Relaxed crystal structures

GaZr2(PO4)3 (R-3c), relaxed in r2SCAN:
{"group": "R-3c", "cell": {"a": 8.8, "c": 23.791}, "sites": [["Ga", "6b", 0, 0, 0], ["Zr", "12c", 0, 0, 0.1486], ["P", "18e", 0.2879, 0, 0.25], ["O", "36f", 0.0255, 0.1977, 0.906], ["O", "36f", 0.0357, 0.2077, 0.1981]]}

Ga3(AsO4)(PO4)2 (I-4), relaxed in r2SCAN:
{"group": "I-4", "cell": {"a": 4.946, "c": 22.488}, "sites": [["As", "2a", 0, 0, 0], ["P", "4e", 0, 0, 0.3316], ["Ga", "4f", 0, 0.5, 0.087], ["Ga", "2d", 0, 0.5, 0.75], ["O", "8g", 0.1552, 0.2342, 0.0421], ["O", "8g", 0.1357, 0.2204, 0.3693], ["O", "8g", 0.22, 0.8654, 0.2936]]}

ZnGa4O4(PO4)2 (I-4), relaxed in r2SCAN:
{"group": "I-4", "cell": {"a": 4.632, "c": 23.961}, "sites": [["Ga", "2a", 0, 0, 0], ["Zn", "2b", 0, 0, 0.5], ["P", "4e", 0, 0, 0.3303], ["Ga", "4f", 0, 0.5, 0.0892], ["Ga", "2d", 0, 0.5, 0.75], ["O", "8g", 0.2047, 0.2678, 0.0412], ["O", "8g", 0.1626, 0.2224, 0.3662], ["O", "8g", 0.2214, 0.84, 0.294]]}

GaSb(PO4)2 (C2), relaxed in r2SCAN:
{"group": "C2", "cell": {"a": 7.465, "b": 6.266, "c": 7.761, "beta": 99.35}, "sites": [["Sb", "2a", 0, 0.145, 0], ["Ga", "2b", 0, 0.7754, 0.5], ["P", "4c", 0.291, 0.0352, 0.7338], ["O", "4c", 0.4684, 0.1423, 0.7024], ["O", "4c", 0.1605, 0.1959, 0.7933], ["O", "4c", 0.3339, 0.8662, 0.88], ["O", "4c", 0.2081, 0.9298, 0.5599]]}

GaSb(PO4)2 (P1), relaxed in r2SCAN:
{"group": "P1", "cell": {"a": 4.847, "b": 4.928, "c": 7.655, "alpha": 83.43, "beta": 80.27, "gamma": 79.14}, "sites": [["Ga", "1a", 0, 0, 0], ["Sb", "1a", 0.2998, 0.6132, 0.5307], ["P", "1a", 0.5675, 0.018, 0.7573], ["P", "1a", 0.8917, 0.4665, 0.2402], ["O", "1a", 0.1118, 0.3982, 0.3655], ["O", "1a", 0.3634, 0.0637, 0.9329], ["O", "1a", 0.4674, 0.2268, 0.604], ["O", "1a", 0.5925, 0.7287, 0.698], ["O", "1a", 0.6107, 0.6381, 0.3268], ["O", "1a", 0.8288, 0.1949, 0.1875], ["O", "1a", 0.8565, 0.0731, 0.7898], ["O", "1a", 0.9975, 0.6342, 0.0679]]}

GaAsP2O8 (P1), relaxed in r2SCAN:
{"group": "P1", "cell": {"a": 4.746, "b": 4.895, "c": 7.47, "alpha": 83.4, "beta": 79.85, "gamma": 79.51}, "sites": [["Ga", "1a", 0, 0, 0], ["As", "1a", 0.3097, 0.5626, 0.5342], ["P", "1a", 0.5752, 0.0048, 0.7513], ["P", "1a", 0.8772, 0.4622, 0.2514], ["O", "1a", 0.0939, 0.3944, 0.384], ["O", "1a", 0.3686, 0.0714, 0.9306], ["O", "1a", 0.4811, 0.2126, 0.5879], ["O", "1a", 0.5906, 0.7136, 0.6994], ["O", "1a", 0.5796, 0.6288, 0.3379], ["O", "1a", 0.8185, 0.1897, 0.1943], ["O", "1a", 0.8713, 0.0633, 0.7802], ["O", "1a", 0.988, 0.6358, 0.0787]]}

GaAsP2O8 (P1), relaxed in r2SCAN:
{"group": "P1", "cell": {"a": 4.784, "b": 8.306, "c": 9.461, "alpha": 115.87, "beta": 100.42, "gamma": 90.08}, "sites": [["Ga", "1a", 0, 0, 0], ["Ga", "1a", 0.1107, 0.5025, 0.5132], ["As", "1a", 0.4349, 0.4004, 0.9316], ["As", "1a", 0.5778, 0.8947, 0.4358], ["P", "1a", 0.1439, 0.9144, 0.6786], ["P", "1a", 0.5423, 0.8193, 0.0769], ["P", "1a", 0.6392, 0.3221, 0.5774], ["P", "1a", 0.9988, 0.4041, 0.1632], ["O", "1a", 0.0672, 0.0469, 0.8377], ["O", "1a", 0.0803, 0.7267, 0.6675], ["O", "1a", 0.2991, 0.4209, 0.1373], ["O", "1a", 0.3257, 0.9589, 0.1063], ["O", "1a", 0.3647, 0.6317, 0.9879], ["O", "1a", 0.4456, 0.9539, 0.67], ["O", "1a", 0.4699, 0.4317, 0.5009], ["O", "1a", 0.5121, 0.1216, 0.4758], ["O", "1a", 0.6327, 0.3914, 0.7525], ["O", "1a", 0.7252, 0.8531, 0.2394], ["O", "1a", 0.7275, 0.8259, 0.963], ["O", "1a", 0.7944, 0.4588, 0.0463], ["O", "1a", 0.8972, 0.2153, 0.136], ["O", "1a", 0.944, 0.9397, 0.539], ["O", "1a", 0.9476, 0.3338, 0.5545], ["O", "1a", 0.972, 0.5339, 0.3346]]}

Ga2Sb(PO4)3 (C2), relaxed in r2SCAN:
{"group": "C2", "cell": {"a": 7.312, "b": 6.664, "c": 11.445, "beta": 101.86}, "sites": [["Sb", "2a", 0, 0.16, 0], ["Ga", "4c", 0.1989, 0.7633, 0.3402], ["P", "4c", 0.3968, 0.0299, 0.1816], ["P", "2b", 0, 0.0104, 0.5], ["O", "4c", 0.5937, 0.1229, 0.2058], ["O", "4c", 0.2475, 0.1894, 0.1422], ["O", "4c", 0.3794, 0.8731, 0.0797], ["O", "4c", 0.3741, 0.9259, 0.2977], ["O", "4c", 0.0031, 0.8855, 0.3878], ["O", "4c", 0.8206, 0.1364, 0.4745]]}

BiGa(PO4)2 (C2), relaxed in r2SCAN:
{"group": "C2", "cell": {"a": 7.468, "b": 6.256, "c": 7.865, "beta": 99.48}, "sites": [["Bi", "2a", 0, 0.11, 0], ["Ga", "2b", 0, 0.7375, 0.5], ["P", "4c", 0.2842, 0.0067, 0.7299], ["O", "4c", 0.4641, 0.1113, 0.7018], ["O", "4c", 0.1493, 0.1714, 0.775], ["O", "4c", 0.3197, 0.8504, 0.8847], ["O", "4c", 0.2098, 0.8889, 0.561]]}

GaAsP2O8 (C2), relaxed in r2SCAN:
{"group": "C2", "cell": {"a": 7.573, "b": 5.847, "c": 7.335, "beta": 99.77}, "sites": [["As", "2a", 0, 0.09, 0], ["Ga", "2b", 0, 0.819, 0.5], ["P", "4c", 0.3288, 0.0191, 0.7576], ["O", "4c", 0.2474, 0.1252, 0.9115], ["O", "4c", 0.4106, 0.7776, 0.812], ["O", "4c", 0.199, 0.9927, 0.5735], ["O", "4c", 0.4834, 0.1696, 0.7142]]}

GaAsP2O8 (C2/c), relaxed in r2SCAN:
{"group": "C2/c", "cell": {"a": 7.863, "b": 5.312, "c": 14.212, "beta": 105.25}, "sites": [["Ga", "4a", 0, 0, 0], ["As", "4e", 0, 0.2644, 0.25], ["P", "8f", 0.6894, 0.0141, 0.1032], ["O", "8f", 0.8379, 0.0297, 0.2037], ["O", "8f", 0.7721, 0.9977, 0.0196], ["O", "8f", 0.5686, 0.2385, 0.0964], ["O", "8f", 0.5894, 0.7663, 0.1147]]}

GaAsP2O8 (C2), relaxed in r2SCAN:
{"group": "C2", "cell": {"a": 7.83, "b": 5.317, "c": 7.104, "beta": 104.72}, "sites": [["Ga", "2a", 0, 0.985, 0], ["As", "2b", 0, 0.2514, 0.5], ["P", "4c", 0.6892, 0.0127, 0.2086], ["O", "4c", 0.8383, 0.0167, 0.4088], ["O", "4c", 0.7727, 1.0052, 0.0403], ["O", "4c", 0.5735, 0.2406, 0.2054], ["O", "4c", 0.5856, 0.7654, 0.2222]]}
